Relaxed surfaces of La4Cu3O4S4 (I-42m)

Miller indices refer to the conventional cell with roughly a = 5.6 Å, c = 16.9 Å. A slab's termination, or an adsorbate's site, needn't be the most stable one. Unless it was free, the lattice is the bulk crystal's, which may come from another functional.

A (114) slab (12 Cu, 16 La, 16 O and 16 S atoms), relaxed in r2SCAN with the first 30 atoms held:
60
Lattice="8.0095 0 0 4.0048 11.5466 0 0 0 25.749" pbc="T T F"
Cu 4.005 0.435 10.717
O 4.005 6.195 10.705
O 8.01 6.221 10.73
La 4.005 3.909 11.294
La 8.01 3.92 11.283
S 4.005 9.66 11.308
S 8.01 9.706 11.261
S 2.035 1.344 11.593
S 5.974 1.344 11.593
La 6 7.113 11.589
La 10.019 7.113 11.589
O 2.002 4.819 12.16
O 6.007 4.819 12.16
Cu 6.007 10.592 12.16
Cu 10.012 10.592 12.16
O 4.005 3.443 13.615
O 8.01 3.417 13.589
Cu 4.005 9.203 13.602
S 4.005 6.928 14.145
La 4.005 1.142 14.168
La 8.01 1.131 14.179
S 8.01 6.882 14.193
La 1.995 4.335 14.473
La 6.015 4.335 14.473
S 5.974 10.112 14.477
S 10.045 10.112 14.477
O 2.002 2.041 15.044
O 6.007 2.041 15.044
Cu 6.007 7.814 15.044
Cu 10.012 7.814 15.044
O 4.005 8.96 7.837
O 8.01 8.96 7.821
S 8.01 0.838 8.311
Cu 8.01 3.09 8.266
S 4.005 0.805 8.468
La 4.005 6.709 8.464
La 8.01 6.685 8.481
La 6.018 9.873 8.634
La 10.001 9.873 8.634
S 1.945 4.143 8.673
S 6.065 4.143 8.673
Cu 2.024 1.794 9.065
Cu 5.986 1.794 9.065
O 6.004 7.587 9.236
O 10.015 7.587 9.236
O 4.005 0.655 16.514
O 8.01 0.688 16.543
Cu 8.01 6.49 16.7
La 4.005 9.933 17.083
La 8.01 9.915 17.094
S 8.01 4.141 17.245
La 2.016 1.532 17.307
La 5.994 1.532 17.307
S 6.041 7.475 17.329
S 9.978 7.475 17.329
S 4.005 4.025 17.367
Cu 2.109 5.237 17.496
Cu 5.901 5.237 17.496
O 6.007 10.826 17.912
O 10.012 10.826 17.912

A (001) slab (6 Cu, 8 La, 8 O and 8 S atoms), relaxed in r2SCAN with the first 13 atoms held:
30
Lattice="5.6636 0 0 0 5.6636 0 0 0 32.2739" pbc="T T F"
O 2.832 0 13.24
O 0 2.832 13.24
O 2.832 2.832 13.222
O 0 0 13.259
La 4.242 1.421 14.496
La 1.421 4.242 14.496
S 1.439 1.439 16.137
S 4.224 4.224 16.137
Cu 2.832 0 17.399
Cu 0 2.832 17.399
Cu 2.832 2.832 17.399
S 4.224 1.439 18.661
S 1.439 4.224 18.661
S 1.328 1.328 7.341
Cu 2.937 1.209 8.761
Cu 1.209 2.937 8.761
Cu 0.383 0.383 9.094
S 4.355 1.27 10.355
S 1.27 4.355 10.355
La 4.256 4.256 11.949
La 1.418 1.418 12.012
La 1.401 1.401 20.218
La 4.225 4.225 20.368
O 0.02 0.02 21.542
O 2.78 0.018 21.543
O 0.018 2.78 21.543
O 2.775 2.775 21.568
La 4.233 1.396 22.793
La 1.396 4.233 22.793
S 4.238 4.238 24.145

A (116) slab (15 Cu, 20 La, 20 O and 20 S atoms), relaxed in r2SCAN with the first 30 atoms held:
75
Lattice="8.0095 0 0 0 14.6121 0 0 0 26.1205" pbc="T T F"
La 1.995 6.374 11.234
La 6.015 6.374 11.234
O 2.002 4.013 11.341
O 6.007 4.013 11.341
Cu 4.005 11.319 11.341
S 4.005 8.982 11.425
S 0 8.928 11.462
S 2.035 12.038 12.379
S 5.974 12.038 12.379
O 0 2.378 12.496
O 4.005 2.356 12.466
Cu 2.002 9.673 12.481
Cu 6.007 9.673 12.481
La 0 0.012 12.584
La 4.005 0 12.592
La 2.01 3.082 13.514
La 6 3.082 13.514
O 2.002 0.721 13.621
O 6.007 0.721 13.621
Cu 0 8.027 13.621
S 4.005 5.635 13.742
S 0 5.689 13.704
S 1.969 8.745 14.658
S 6.04 8.745 14.658
O 0 13.676 14.745
Cu 2.002 6.38 14.76
Cu 6.007 6.38 14.76
O 4.005 13.697 14.776
La 0 11.319 14.872
La 4.005 11.331 14.863
S 2.002 4.046 7.832
S 6.008 4.046 7.832
O 0 8.834 7.828
O 4.005 8.824 7.798
La 0 6.467 8.061
La 4.005 6.46 8.06
Cu 1.982 1.96 8.307
Cu 6.028 1.96 8.307
La 2.013 9.56 8.756
La 5.996 9.56 8.756
O 2.005 7.244 8.989
O 6.005 7.244 8.989
S 0 12.05 9.052
S 4.005 12.01 9.162
Cu 0 14.28 9.363
S 1.984 0.554 9.94
S 6.025 0.554 9.94
Cu 2.001 12.734 10.058
Cu 6.008 12.734 10.058
O 0 5.686 10.213
O 4.005 5.697 10.226
La 0 3.326 10.307
La 4.005 3.343 10.3
O 1.995 11.985 15.845
O 6.014 11.985 15.845
La 2.036 14.337 15.863
La 5.973 14.337 15.863
S 4.005 2.495 16.119
Cu 4.005 4.903 16.066
S 0 2.484 16.425
Cu 1.995 3.45 16.723
Cu 6.015 3.45 16.723
S 2.037 5.671 16.942
S 5.973 5.671 16.942
O 4.005 10.348 17.033
O 0 10.424 17.101
La 0 8.137 17.319
La 4.005 8.092 17.352
Cu 0 0.969 17.935
La 2.036 11.199 18.027
La 5.973 11.199 18.027
S 4.005 13.433 18.079
O 2.001 8.804 18.275
O 6.009 8.804 18.275
S 0 13.504 18.33

A (112) slab (9 Cu, 12 La, 12 O and 12 S atoms), relaxed in r2SCAN with the first 18 atoms held:
45
Lattice="8.0095 0 0 0 9.2309 0 0 0 25.7853" pbc="T T F"
S 2.035 8.631 10.749
S 5.974 8.631 10.749
S 4.005 5.502 11.428
S 0 5.473 11.488
O 0 1.993 11.997
O 4.005 2.026 12.014
Cu 2.002 6.625 12.005
Cu 6.007 6.625 12.005
La 1.995 3.141 12.55
La 6.015 3.141 12.55
La 0 0.006 13.271
La 4.005 0.012 13.258
O 2.002 1.141 13.81
O 6.007 1.141 13.81
Cu 0 5.756 13.81
S 1.969 6.893 14.357
S 6.04 6.893 14.357
S 0 3.765 15.036
S 0 7.188 7.902
S 4.005 7.864 7.868
O 0 3.654 8.399
O 4.005 3.762 8.387
Cu 1.909 7.957 8.605
Cu 6.1 7.957 8.605
La 1.973 4.751 8.894
La 6.037 4.751 8.894
La 0 1.684 9.689
La 4.005 1.705 9.669
O 2.001 2.792 10.142
O 6.008 2.792 10.142
Cu 4.005 7.395 10.143
S 4.005 3.62 15.032
Cu 1.984 4.876 15.551
Cu 6.025 4.876 15.551
O 0 0.31 15.657
O 4.005 0.295 15.659
La 1.999 1.369 16.155
La 6.011 1.369 16.155
La 0 7.504 16.909
La 4.005 7.574 16.97
Cu 4.005 4.489 17.151
O 1.986 8.647 17.42
O 6.024 8.647 17.42
S 2.024 5.137 17.796
S 5.985 5.137 17.796
